Relaxed surfaces of Nb3ReOs (R-3m)

Miller indices refer to the conventional cell with roughly a = 4.5 Å, c = 27.7 Å. A slab's termination, or an adsorbate's site, needn't be the most stable one. Unless it was free, the lattice is the bulk crystal's, which may come from another functional.

A (0001) slab (12 Nb, 4 Os and 4 Re atoms), relaxed in r2SCAN with the first 10 atoms held:
20
Lattice="4.5241 0 0 -2.262 3.918 0 0 0 32.3271" pbc="T T F"
Re 2.262 1.306 11.983
Nb 0 0 12.909
Os 0 2.612 13.816
Nb 2.262 1.306 14.765
Nb 0 0 15.697
Nb 0 2.612 16.63
Os 2.262 1.306 17.579
Nb 0 0 18.485
Re 0 2.612 19.412
Nb 2.262 1.306 20.317
Nb 0 0 7.619
Os 0 2.612 8.442
Nb 2.262 1.306 9.123
Re 0 0 10.157
Nb 0 2.612 11.064
Re 0 0 21.229
Nb 0 2.612 22.112
Os 2.262 1.306 23.288
Nb 0 0 23.839
Nb 0 2.612 24.711

A (0001) slab (24 Nb, 8 Os and 8 Re atoms), relaxed in r2SCAN:
40
Lattice="4.5241 0 0 0 7.836 0 0 0 33.2594" pbc="T T F"
Nb 0 0.023 7.626
Nb 0 2.623 8.46
Nb 2.262 6.497 8.484
Os 2.262 1.353 9.292
Os 0 5.178 9.355
Nb 2.262 3.912 10.084
Nb 0 7.829 10.171
Re 0 2.607 11.074
Re 2.262 6.539 11.099
Nb 2.262 1.309 11.992
Nb 0 5.218 12.01
Re 2.262 3.92 12.897
Re 0 7.832 12.937
Nb 0 2.607 13.842
Nb 2.262 6.533 13.847
Os 2.262 1.316 14.755
Os 0 5.214 14.757
Nb 0 0.001 15.698
Nb 2.262 3.918 15.704
Nb 0 2.612 16.63
Nb 2.262 6.53 16.629
Nb 2.262 1.305 17.561
Nb 0 5.224 17.556
Os 2.262 3.928 18.502
Os 0 7.826 18.505
Nb 0 2.609 19.413
Nb 2.262 6.535 19.417
Re 2.262 1.31 20.323
Re 0 5.221 20.362
Nb 2.262 3.924 21.25
Nb 0 7.833 21.267
Re 0 2.603 22.16
Re 2.262 6.535 22.185
Nb 2.262 1.313 23.088
Nb 0 5.23 23.175
Os 2.262 3.964 23.904
Os 0 7.789 23.967
Nb 0 2.645 24.775
Nb 2.262 6.519 24.799
Nb 2.262 1.283 25.633

A (1 0 -1 10) slab (30 Nb, 10 Os and 10 Re atoms), relaxed in r2SCAN:
50
Lattice="4.5241 0 0 0 15.9979 0 0 0 23.8859" pbc="T T F"
Nb 2.262 12.791 7.316
Nb 0 1.641 7.378
Nb 0 4.817 7.398
Nb 0 7.978 7.415
Nb 0 11.12 7.445
Nb 0 14.443 7.43
Re 2.262 3.213 7.57
Re 2.262 6.412 7.601
Os 2.262 9.617 7.641
Os 2.262 15.992 7.591
Nb 2.262 1.642 9.647
Nb 2.262 4.817 9.636
Os 0 12.775 9.622
Nb 0 0 9.683
Os 0 3.222 9.659
Re 0 6.419 9.674
Nb 2.262 7.981 9.687
Re 0 9.586 9.7
Nb 2.262 11.182 9.694
Nb 2.262 14.386 9.667
Nb 2.262 3.198 11.943
Nb 0 4.811 11.926
Os 2.262 6.43 11.939
Nb 0 8.005 11.939
Nb 0 11.197 11.943
Re 2.262 12.782 11.934
Nb 0 14.39 11.947
Os 2.262 15.965 11.947
Nb 0 1.586 11.96
Re 2.262 9.613 11.952
Os 0 3.175 14.227
Nb 2.262 4.755 14.238
Nb 0 6.397 14.203
Nb 2.262 8.009 14.219
Nb 2.262 11.213 14.192
Re 0 12.809 14.185
Nb 2.262 14.414 14.199
Re 0 15.976 14.212
Nb 2.262 1.58 14.25
Os 0 9.62 14.264
Os 2.262 12.778 16.245
Re 2.262 3.184 16.316
Os 2.262 6.403 16.295
Re 2.262 15.983 16.285
Nb 0 11.275 16.441
Nb 0 1.58 16.488
Nb 0 4.756 16.508
Nb 0 7.952 16.456
Nb 0 14.417 16.471
Nb 2.262 9.604 16.57

A (11-20) slab (30 Nb, 10 Os and 10 Re atoms), relaxed in r2SCAN:
50
Lattice="7.836 0 0 2.612 9.2397 0 0 0 23.8282" pbc="T T F"
Nb 0 0 7.27
Nb 2.662 0.959 7.388
Nb 7.839 2.837 7.388
Nb 5.224 4.62 7.378
Nb 2.609 6.403 7.388
Nb 7.786 8.281 7.388
Os 5.264 1.834 7.596
Re 2.637 3.726 7.563
Re 7.811 5.514 7.563
Os 5.184 7.406 7.596
Nb 6.537 0.936 9.636
Os 1.273 1.832 9.614
Nb 3.904 2.813 9.644
Nb 1.306 4.62 9.64
Nb 6.544 6.426 9.644
Os 9.175 7.408 9.614
Nb 3.911 8.304 9.636
Nb 3.918 0 9.658
Re 6.524 3.707 9.657
Re 3.923 5.533 9.657
Nb 0 0 11.914
Nb 2.616 0.936 11.914
Os 5.226 1.867 11.914
Nb 7.834 2.789 11.914
Re 2.607 3.704 11.914
Nb 5.224 4.62 11.914
Re 7.841 5.536 11.914
Nb 2.614 6.451 11.914
Os 5.222 7.372 11.914
Nb 7.832 8.304 11.914
Nb 3.918 0 14.17
Nb 6.537 0.936 14.192
Os 1.273 1.832 14.214
Nb 3.904 2.813 14.184
Re 6.524 3.707 14.171
Nb 1.306 4.62 14.188
Re 3.923 5.533 14.171
Nb 6.544 6.426 14.184
Os 9.175 7.408 14.214
Nb 3.911 8.304 14.192
Os 5.264 1.834 16.232
Os 5.184 7.406 16.232
Re 2.637 3.726 16.265
Re 7.811 5.514 16.265
Nb 2.662 0.959 16.44
Nb 7.839 2.837 16.44
Nb 2.609 6.403 16.44
Nb 7.786 8.281 16.44
Nb 5.224 4.62 16.45
Nb 0 0 16.558

A (10-11) slab (36 Nb, 12 Os and 12 Re atoms), relaxed in r2SCAN:
60
Lattice="4.5241 0 0 0 18.6631 0 0 0 26.4183" pbc="T T F"
Nb 0 18.593 7.567
Nb 0 15.862 7.937
Nb 2.262 6.56 7.984
Re 2.262 3.971 8.36
Re 0 13.228 8.394
Nb 2.262 1.075 8.68
Nb 0 10.383 8.671
Os 2.262 16.953 8.988
Os 0 7.591 9.072
Nb 0 4.872 9.258
Nb 2.262 14.209 9.27
Os 0 2.124 9.723
Os 2.262 11.452 9.731
Nb 2.262 8.787 10.014
Nb 0 18.095 10.144
Re 2.262 6.05 10.509
Re 0 15.376 10.502
Nb 2.262 3.359 10.83
Nb 0 12.679 10.834
Nb 0 9.883 11.23
Nb 2.262 0.552 11.276
Nb 2.262 16.437 11.649
Nb 0 7.097 11.654
Re 0 4.416 12.032
Re 2.262 13.757 12.025
Nb 0 1.686 12.445
Nb 2.262 11.009 12.413
Os 2.262 8.22 12.811
Os 0 17.552 12.847
Nb 2.262 5.488 13.209
Nb 0 14.82 13.209
Os 2.262 2.757 13.607
Os 0 12.088 13.571
Nb 0 9.29 13.973
Nb 2.262 18.63 14.006
Re 0 6.561 14.386
Re 2.262 15.883 14.393
Nb 0 3.879 14.765
Nb 2.262 13.202 14.769
Nb 2.262 10.424 15.142
Nb 0 1.094 15.188
Nb 2.262 7.618 15.589
Nb 0 16.961 15.584
Re 2.262 4.927 15.909
Re 0 14.263 15.916
Nb 0 11.545 16.275
Nb 2.262 2.189 16.404
Os 0 8.853 16.696
Os 2.262 18.187 16.687
Nb 2.262 15.431 17.148
Nb 0 6.104 17.16
Os 0 3.386 17.347
Os 2.262 12.687 17.43
Nb 0 0.594 17.747
Nb 2.262 9.901 17.739
Re 0 16.411 18.024
Re 2.262 7.005 18.058
Nb 2.262 4.417 18.434
Nb 0 13.778 18.482
Nb 0 11.047 18.851

A (10-17) slab (48 Nb, 16 Os and 16 Re atoms), relaxed in r2SCAN:
80
Lattice="9.0482 0 0 -2.262 12.998 0 0 0 25.9205" pbc="T T F"
Nb 0.001 9.948 7.57
Re 2.085 11.488 7.929
Re 6.97 11.49 7.926
Nb 2.265 0.048 7.959
Nb 6.786 0.065 8.037
Os -0.038 1.618 8.455
Os 4.56 1.622 8.459
Nb 2.269 3.104 8.538
Nb 6.781 3.124 8.522
Nb 0.009 4.774 8.729
Nb 4.518 4.771 8.694
Nb 6.829 6.345 9.071
Nb 2.223 6.35 9.078
Os -0.001 7.983 9.372
Os 4.533 7.847 9.502
Nb 2.328 9.462 9.519
Nb 6.723 9.465 9.517
Re 0.003 11.055 9.945
Re 4.523 11.068 9.852
Nb 2.239 12.592 10.186
Nb 6.812 12.593 10.186
Re 2.261 1.192 10.489
Re 6.788 1.171 10.466
Nb -0.005 2.758 10.757
Nb 4.529 2.756 10.764
Os 2.267 4.326 10.973
Os 6.78 4.33 10.956
Nb 0.008 5.894 11.284
Nb 4.516 5.902 11.264
Nb 2.243 7.464 11.564
Nb 6.807 7.459 11.565
Nb -0.002 9.078 11.82
Nb 4.526 9.071 11.826
Os 2.264 10.628 12.104
Os 6.785 10.627 12.083
Nb 0.001 12.223 12.417
Nb 4.524 12.203 12.376
Re -0.001 0.795 12.694
Re 4.525 0.799 12.688
Nb 2.26 2.377 12.956
Nb 6.788 2.354 12.964
Re 0.001 3.936 13.227
Re 4.523 3.932 13.232
Nb 2.262 5.526 13.545
Nb 6.785 5.506 13.504
Os 0.001 7.102 13.838
Os 4.523 7.101 13.817
Nb 2.26 8.658 14.094
Nb 6.789 8.651 14.101
Nb -0.021 10.27 14.356
Nb 4.543 10.265 14.356
Nb 6.779 11.835 14.636
Nb 2.27 11.827 14.656
Os 6.781 0.405 14.947
Os 2.268 0.401 14.964
Nb 0.005 1.973 15.164
Nb 4.519 1.975 15.157
Re 6.787 3.539 15.431
Re 2.26 3.561 15.455
Nb -0.026 5.136 15.735
Nb 4.547 5.137 15.735
Re 6.783 6.674 15.975
Re 2.263 6.661 16.068
Nb 0.064 8.264 16.403
Nb 4.459 8.267 16.401
Os 2.253 9.882 16.418
Os 6.787 9.746 16.549
Nb -0.042 11.384 16.849
Nb 4.563 11.379 16.842
Nb 2.268 12.958 17.226
Nb 6.777 12.955 17.191
Nb 2.267 1.607 17.399
Nb 6.78 1.627 17.382
Os 0.038 3.113 17.466
Os 4.488 3.109 17.461
Nb 2.262 4.666 17.883
Nb 6.783 4.683 17.962
Re -0.184 6.239 17.995
Re 4.702 6.241 17.992
Nb 6.785 7.781 18.351

A (10-14) slab (48 Nb, 16 Os and 16 Re atoms), relaxed in r2SCAN:
80
Lattice="9.0482 0 0 0 10.6143 0 0 0 28.4224" pbc="T T F"
Nb 0 1.469 7.611
Nb 0 6.936 7.566
Nb 2.252 8.247 8.209
Nb 6.797 8.247 8.209
Re 2.102 2.896 8.311
Re 6.947 2.896 8.311
Nb 0 4.357 8.81
Nb 4.524 4.389 8.839
Os 0 9.722 8.83
Os 4.524 9.61 8.947
Nb 2.333 0.529 9.35
Nb 6.716 0.529 9.35
Os 2.303 5.849 9.456
Os 6.745 5.849 9.456
Nb 4.524 7.218 10.021
Re 4.524 1.98 10.072
Re 0 1.922 10.156
Nb 0 7.226 10.16
Nb 2.239 3.365 10.782
Nb 6.809 3.365 10.782
Nb 2.241 8.683 10.804
Nb 6.808 8.683 10.804
Re 4.524 4.806 11.445
Re 0 4.802 11.498
Nb 4.524 10.149 11.476
Nb 0 10.174 11.478
Os 2.264 0.986 12.128
Os 6.785 0.986 12.128
Nb 2.275 6.246 12.171
Nb 6.773 6.246 12.171
Nb 4.524 2.428 12.814
Os 4.524 7.69 12.83
Nb 0 2.431 12.867
Os 0 7.692 12.881
Re 2.255 3.877 13.528
Re 6.793 3.877 13.528
Nb 2.251 9.148 13.541
Nb 6.797 9.148 13.541
Nb 0 0.011 14.215
Nb 0 5.32 14.212
Nb 4.524 5.295 14.21
Nb 4.524 10.603 14.208
Nb 2.273 1.467 14.882
Nb 6.775 1.467 14.882
Re 2.269 6.738 14.895
Re 6.779 6.738 14.895
Os 4.524 2.922 15.542
Os 0 2.924 15.593
Nb 0 8.186 15.608
Nb 4.524 8.183 15.555
Nb 2.249 4.368 16.251
Nb 6.799 4.368 16.251
Os 2.26 9.628 16.295
Os 6.788 9.628 16.295
Nb 4.524 0.44 16.945
Nb 0 0.465 16.947
Re 4.524 5.813 16.924
Re 0 5.808 16.977
Nb 2.283 1.931 17.619
Nb 6.765 1.931 17.619
Nb 2.285 7.25 17.641
Nb 6.763 7.25 17.641
Nb 4.524 3.388 18.262
Re 4.524 8.692 18.266
Nb 0 3.396 18.401
Re 0 8.635 18.35
Os 2.221 4.766 18.967
Os 6.827 4.766 18.967
Nb 2.192 10.086 19.072
Nb 6.857 10.086 19.072
Os 0 1.004 19.475
Os 4.524 0.892 19.592
Nb 0 6.225 19.583
Nb 4.524 6.257 19.612
Re 2.422 7.718 20.112
Re 6.626 7.718 20.112
Nb 2.272 2.367 20.213
Nb 6.776 2.367 20.213
Nb 4.524 9.145 20.811
Nb 4.524 3.678 20.856

A (0 1 -1 20) slab (48 Nb, 16 Os and 16 Re atoms), relaxed in r2SCAN:
80
Lattice="4.5241 0 0 0 27.7059 0 0 0 23.9893" pbc="T T F"
Nb 0 8.26 7.51
Nb 0 14.004 7.503
Nb 0 16.76 7.468
Nb 0 2.826 7.554
Re 0 5.531 7.619
Nb 0 19.504 7.621
Nb 0 24.983 7.587
Os 0 11.123 7.69
Re 0 27.703 7.7
Os 0 22.215 7.791
Nb 2.262 4.644 8.621
Nb 2.262 10.147 8.621
Nb 2.262 13.009 8.63
Re 2.262 1.91 8.721
Os 2.262 7.456 8.687
Nb 2.262 15.786 8.726
Nb 2.262 21.317 8.712
Nb 2.262 26.807 8.695
Os 2.262 18.566 8.786
Re 2.262 24.111 8.807
Nb 0 0.888 10.024
Os 0 3.638 10.022
Nb 0 6.379 9.99
Nb 0 9.193 10.004
Nb 0 12.023 9.998
Os 0 14.786 9.981
Nb 0 17.548 10.049
Re 0 20.306 10.094
Nb 0 23.094 10.1
Re 0 25.82 10.073
Nb 2.262 2.777 11.277
Nb 2.262 5.532 11.305
Nb 2.262 8.297 11.301
Os 2.262 11.101 11.265
Nb 2.262 13.885 11.295
Re 2.262 16.632 11.325
Nb 2.262 19.399 11.334
Os 2.262 27.686 11.303
Re 2.262 22.154 11.353
Nb 2.262 24.958 11.363
Nb 0 10.155 12.626
Re 0 12.959 12.636
Nb 0 1.875 12.684
Nb 0 4.63 12.712
Os 0 7.427 12.686
Nb 0 15.714 12.656
Re 0 18.481 12.664
Nb 0 21.229 12.694
Os 0 24.012 12.725
Nb 0 26.816 12.688
Re 2.262 9.293 13.917
Nb 2.262 12.019 13.89
Re 2.262 14.808 13.895
Nb 2.262 17.565 13.94
Nb 2.262 1.028 13.999
Os 2.262 3.769 13.967
Nb 2.262 6.519 13.965
Os 2.262 20.327 14.008
Nb 2.262 23.09 13.991
Nb 2.262 25.92 13.985
Re 0 11.002 15.182
Os 0 16.547 15.204
Re 0 5.497 15.268
Nb 0 8.306 15.295
Nb 0 13.796 15.277
Nb 0 19.327 15.263
Os 0 27.657 15.302
Nb 0 2.763 15.369
Nb 0 22.105 15.359
Nb 0 24.966 15.369
Os 2.262 12.899 16.198
Re 2.262 7.41 16.29
Os 2.262 23.99 16.299
Re 2.262 1.876 16.37
Nb 2.262 4.581 16.435
Nb 2.262 10.13 16.403
Nb 2.262 15.61 16.369
Nb 2.262 18.353 16.521
Nb 2.262 21.109 16.486
Nb 2.262 26.853 16.48

A (2 1 -3 10) slab (48 Nb, 16 Os and 16 Re atoms), relaxed in r2SCAN:
80
Lattice="10.6143 0 0 -1.9283 11.8133 0 0 0 23.9545" pbc="T T F"
Nb 8.73 7.339 7.441
Nb 2.565 0.359 7.502
Nb 6.285 2.754 7.539
Nb 7.169 9.727 7.53
Nb -0.455 5.086 7.554
Nb 3.398 7.442 7.552
Re 1.997 9.837 7.65
Os 7.728 0.39 7.718
Os 0.999 2.726 7.704
Re 4.791 5.107 7.668
Nb 9.168 2.359 8.62
Nb -1.9 11.76 8.622
Re 3.918 2.283 8.719
Os 7.749 4.646 8.726
Nb 2.444 4.709 8.651
Os 0.998 7.047 8.726
Nb 6.246 7.022 8.691
Nb -0.425 9.423 8.666
Re 4.866 9.375 8.747
Nb 3.42 11.787 8.668
Nb 1.451 1.962 10.012
Re 6.729 2.009 10.025
Nb -0.02 4.366 10.032
Nb 5.272 4.352 10.014
Re 3.842 6.737 10.036
Nb 9.122 6.722 10.019
Nb 2.425 9.104 10.005
Os 7.7 9.054 9.986
Nb 6.264 11.431 10.029
Os 0.958 11.462 10.007
Nb 4.363 1.58 11.283
Os 9.624 1.572 11.267
Nb 8.163 3.936 11.305
Os 2.903 3.956 11.287
Nb 1.47 6.317 11.304
Re 6.729 6.304 11.302
Nb -0.002 8.674 11.295
Nb 5.313 8.658 11.305
Nb -1.455 11.009 11.29
Re 3.871 11.045 11.295
Nb 7.23 1.186 12.649
Nb 4.38 5.908 12.65
Nb 1.93 1.17 12.66
Nb 0.459 3.527 12.65
Re 5.814 3.54 12.652
Os 9.64 5.888 12.667
Os 2.918 8.272 12.687
Nb 8.18 8.264 12.672
Nb 1.455 10.648 12.665
Re 6.743 10.613 12.659
Nb 3.42 3.121 13.936
Re 8.701 3.107 13.919
Nb 1.949 5.478 13.923
Nb 7.27 5.492 13.94
Re 5.813 7.835 13.93
Nb 0.478 7.882 13.942
Os -0.958 10.195 13.948
Nb 4.35 10.226 13.925
Nb 10.118 0.74 13.95
Os 4.843 0.79 13.969
Re 7.677 0.469 15.208
Os 0.93 2.797 15.229
Os 4.793 5.198 15.229
Re 8.625 7.561 15.236
Nb 2.354 0.421 15.289
Nb 6.297 2.822 15.264
Nb -0.516 5.135 15.303
Nb 3.375 7.485 15.335
Nb 1.9 9.897 15.333
Nb 7.195 9.87 15.286
Os 4.814 9.454 16.237
Re 10.546 0.007 16.305
Re 7.752 4.737 16.287
Os 0.929 7.118 16.251
Nb 5.373 0.117 16.424
Nb 9.145 2.402 16.403
Nb 2.383 4.758 16.4
Nb 6.258 7.09 16.415
Nb 3.812 2.505 16.514
Nb -0.636 9.485 16.452

A (10-10) slab (48 Nb, 16 Os and 16 Re atoms), relaxed in r2SCAN:
80
Lattice="4.5241 0 0 0 27.7192 0 0 0 23.9219" pbc="T T F"
Nb 0 27.603 7.44
Nb 0 2.737 7.539
Nb 0 8.181 7.476
Nb 0 13.82 7.488
Nb 0 19.398 7.53
Re 0 5.492 7.631
Nb 0 24.845 7.561
Os 0 11.058 7.683
Os 0 16.607 7.695
Re 0 22.183 7.671
Nb 2.262 6.38 8.644
Nb 2.262 9.165 8.614
Nb 2.262 12.024 8.608
Nb 2.262 17.525 8.603
Nb 2.262 0.905 8.689
Re 2.262 3.616 8.729
Re 2.262 14.662 8.673
Os 2.262 20.237 8.71
Nb 2.262 23.064 8.668
Os 2.262 25.826 8.73
Os 0 1.863 9.992
Nb 0 4.64 10
Os 0 7.411 9.992
Nb 0 10.169 9.998
Re 0 12.979 9.975
Nb 0 15.697 9.996
Nb 0 18.522 10.012
Nb 0 21.322 10.011
Re 0 24.061 10.044
Nb 0 26.821 9.999
Os 2.262 11.108 11.232
Nb 2.262 0.011 11.296
Nb 2.262 2.794 11.283
Re 2.262 5.544 11.28
Nb 2.262 8.285 11.267
Nb 2.262 13.853 11.258
Os 2.262 16.619 11.266
Nb 2.262 19.428 11.305
Re 2.262 22.215 11.305
Nb 2.262 24.939 11.296
Re 0 3.696 12.642
Nb 0 6.445 12.639
Nb 0 9.229 12.626
Nb 0 12.02 12.626
Re 0 14.744 12.617
Nb 0 17.53 12.617
Nb 0 0.954 12.655
Os 0 20.34 12.656
Nb 0 23.106 12.664
Os 0 25.851 12.69
Os 2.262 1.829 13.93
Nb 2.262 4.599 13.922
Os 2.262 7.377 13.93
Nb 2.262 10.138 13.923
Re 2.262 12.898 13.878
Nb 2.262 15.637 13.911
Nb 2.262 18.437 13.91
Nb 2.262 21.262 13.926
Re 2.262 23.98 13.947
Nb 2.262 26.79 13.924
Re 0 5.623 15.193
Nb 0 8.334 15.233
Os 0 11.133 15.192
Os 0 16.722 15.212
Re 0 22.297 15.249
Nb 0 0.075 15.308
Nb 0 2.86 15.278
Nb 0 13.895 15.254
Nb 0 19.434 15.319
Nb 0 24.934 15.314
Os 2.262 20.352 16.227
Os 2.262 25.901 16.239
Re 2.262 3.748 16.291
Re 2.262 14.776 16.251
Nb 2.262 1.059 16.446
Nb 2.262 6.503 16.383
Nb 2.262 12.114 16.361
Nb 2.262 17.561 16.392
Nb 2.262 23.139 16.434
Nb 2.262 9.356 16.482

A (01-12) slab (18 Nb, 6 Os and 6 Re atoms), relaxed in r2SCAN with the first 10 atoms held:
30
Lattice="4.5241 0 0 0 9.6018 0 0 0 25.3457" pbc="T T F"
Nb 0 0.551 11.174
Os 2.262 5.305 11.16
Re 0 3.186 11.918
Nb 2.262 8.012 11.926
Re 2.262 1.087 12.682
Nb 0 5.862 12.675
Nb 2.262 3.722 13.427
Os 0 8.57 13.441
Nb 0 1.603 14.185
Nb 2.262 6.404 14.185
Nb 2.262 1.668 7.531
Os 0 6.421 7.672
Nb 0 8.976 8.199
Re 2.262 4.056 8.309
Nb 2.262 6.891 8.818
Re 0 2.05 8.9
Nb 0 4.725 9.585
Os 2.262 9.583 9.583
Nb 2.262 2.664 10.437
Nb 0 7.485 10.427
Nb 2.262 9.122 14.914
Os 0 4.252 14.984
Nb 0 7.017 15.665
Re 2.262 2.147 15.778
Re 0 0.1 16.468
Nb 2.262 4.823 16.468
Nb 0 2.738 17.146
Os 2.262 7.427 17.083
Nb 2.262 0.371 17.801
Nb 0 5.799 17.906

A (11-23) slab (60 Nb, 20 Os and 20 Re atoms), relaxed in r2SCAN:
100
Lattice="9.6018 0 0 2.1316 15.5263 0 0 0 25.7658" pbc="T T F"
Nb 9.558 0.55 7.579
Nb 1.809 4.902 7.681
Nb 2.819 12.908 7.73
Os 2.192 2.279 8.129
Nb 3.82 7.411 8.108
Os 3.353 10.091 8.149
Nb 4.879 15.187 8.092
Nb 4.842 1.96 8.463
Re 4.228 4.659 8.452
Nb 5.893 9.74 8.492
Re 5.301 12.472 8.467
Re 7.385 14.833 8.848
Nb 6.859 4.319 8.86
Re 6.306 7.063 8.859
Nb 7.905 12.106 8.904
Os 7.459 1.586 9.208
Nb 9.009 6.703 9.306
Os 8.477 9.405 9.337
Nb 10.072 14.445 9.325
Nb 9.601 3.969 9.433
Nb 10.663 11.731 9.462
Nb 1.551 8.956 9.677
Nb 0.574 1.233 9.937
Os 2.119 6.323 9.947
Os 3.185 14.096 9.986
Nb 2.703 3.598 10.297
Nb 3.743 11.35 10.272
Re 3.237 0.872 10.504
Re 4.261 8.636 10.492
Nb 4.807 5.934 10.69
Nb 5.868 13.694 10.71
Re 5.35 3.207 10.887
Re 6.379 10.982 10.92
Nb 5.842 0.5 11.105
Nb 6.9 8.265 11.112
Os 7.475 5.527 11.291
Os 8.529 13.282 11.331
Nb 8.009 2.861 11.524
Nb 9.069 10.62 11.543
Nb 8.523 0.104 11.806
Nb 9.596 7.874 11.761
Nb 10.142 5.196 11.982
Nb 11.209 12.954 12.001
Os 2.123 10.232 12.192
Os 1.065 2.498 12.265
Nb 2.674 7.544 12.424
Nb 3.75 15.298 12.497
Re 3.21 4.84 12.658
Re 4.27 12.599 12.673
Nb 3.735 2.124 12.883
Nb 4.801 9.887 12.883
Re 5.332 7.174 13.093
Re 6.392 14.934 13.108
Nb 5.852 4.476 13.269
Nb 6.928 12.23 13.342
Os 6.405 1.749 13.501
Os 7.479 9.542 13.574
Nb 7.994 6.82 13.764
Nb 9.062 14.577 13.784
Nb 8.549 4.143 13.96
Nb 9.607 11.899 14.005
Nb 9.063 1.386 14.242
Nb 10.135 9.154 14.223
Os 1.073 6.492 14.434
Os 2.127 14.246 14.475
Nb 1.628 3.747 14.661
Nb 2.702 11.509 14.654
Re 3.223 8.792 14.846
Re 2.12 1.041 14.879
Nb 3.734 6.08 15.056
Nb 4.795 13.84 15.076
Re 4.233 3.375 15.261
Re 5.341 11.138 15.274
Nb 4.768 0.65 15.469
Nb 5.859 8.424 15.494
Nb 6.896 3.014 15.829
Os 6.417 5.678 15.779
Os 7.483 13.45 15.819
Nb 8.051 10.818 16.089
Nb 7.471 0.279 16.333
Nb 8.541 8.042 16.303
Nb 9.131 5.328 16.44
Os 10.727 10.369 16.429
Nb 10.195 13.07 16.46
Os 9.613 2.661 16.557
Re 2.216 4.941 16.918
Nb 1.697 7.667 16.862
Re 3.295 12.711 16.907
Nb 2.742 15.455 16.906
Nb 2.628 2.287 17.303
Re 4.301 7.302 17.299
Nb 3.709 10.034 17.274
Re 5.374 15.115 17.313
Os 5.278 1.968 17.637
Os 6.249 9.682 17.617
Nb 4.723 4.587 17.674
Nb 5.782 12.363 17.658
Nb 6.783 6.866 18.036
Nb 7.793 14.872 18.085
Nb 7.514 3.697 18.187

A (11-26) slab (36 Nb, 12 Os and 12 Re atoms), relaxed in r2SCAN:
60
Lattice="7.836 0 0 2.612 10.2879 0 0 0 26.5926" pbc="T T F"
Nb 6.563 9.8 7.613
Os 5.232 4.7 7.685
Nb 7.734 5.501 7.963
Re 6.527 0.383 8.064
Nb 2.562 6.237 8.176
Nb 1.266 1.202 8.288
Nb 5.157 7.115 8.647
Re 3.83 1.854 8.684
Nb 6.496 2.784 8.948
Os 7.765 7.954 9.063
Os 1.257 3.639 9.444
Nb 2.595 8.834 9.365
Nb 3.883 4.41 9.787
Re 5.215 9.627 9.821
Nb 5.259 0.196 10.26
Nb 6.536 5.332 10.266
Re 7.871 0.993 10.658
Nb 9.174 6.182 10.658
Os 3.911 6.991 11.032
Nb 2.645 1.79 11.058
Os 5.265 2.649 11.467
Nb 6.545 7.842 11.489
Nb 7.859 3.471 11.863
Re 9.161 8.652 11.881
Nb 2.617 4.314 12.278
Nb 3.912 9.458 12.275
Nb 5.22 5.168 12.674
Re 6.533 10.278 12.696
Nb 6.54 0.822 13.084
Os 7.837 6.002 13.091
Os 1.305 1.642 13.502
Nb 2.602 6.822 13.509
Nb 3.922 2.476 13.918
Re 5.221 7.654 13.896
Nb 6.525 3.33 14.314
Nb 7.842 8.474 14.317
Nb 1.283 4.174 14.73
Re 2.593 9.28 14.712
Os 3.877 4.995 15.125
Nb 5.209 10.09 15.104
Nb 6.497 5.854 15.535
Os 5.231 0.653 15.56
Nb 7.804 1.462 15.934
Re 9.107 6.651 15.934
Nb 2.606 2.312 16.327
Nb 3.883 7.448 16.333
Nb 5.259 3.234 16.806
Re 6.538 8.305 16.772
Os 7.885 4.005 17.148
Nb 9.159 9.098 17.228
Os 3.989 9.978 17.529
Nb 2.646 4.86 17.644
Nb 3.985 0.529 17.945
Re 5.312 5.79 17.908
Nb 7.876 6.442 18.305
Nb 6.58 1.407 18.416
Re 2.615 7.261 18.529
Nb 1.408 2.143 18.629
Os 3.91 2.944 18.907
Nb 5.191 8.132 18.979
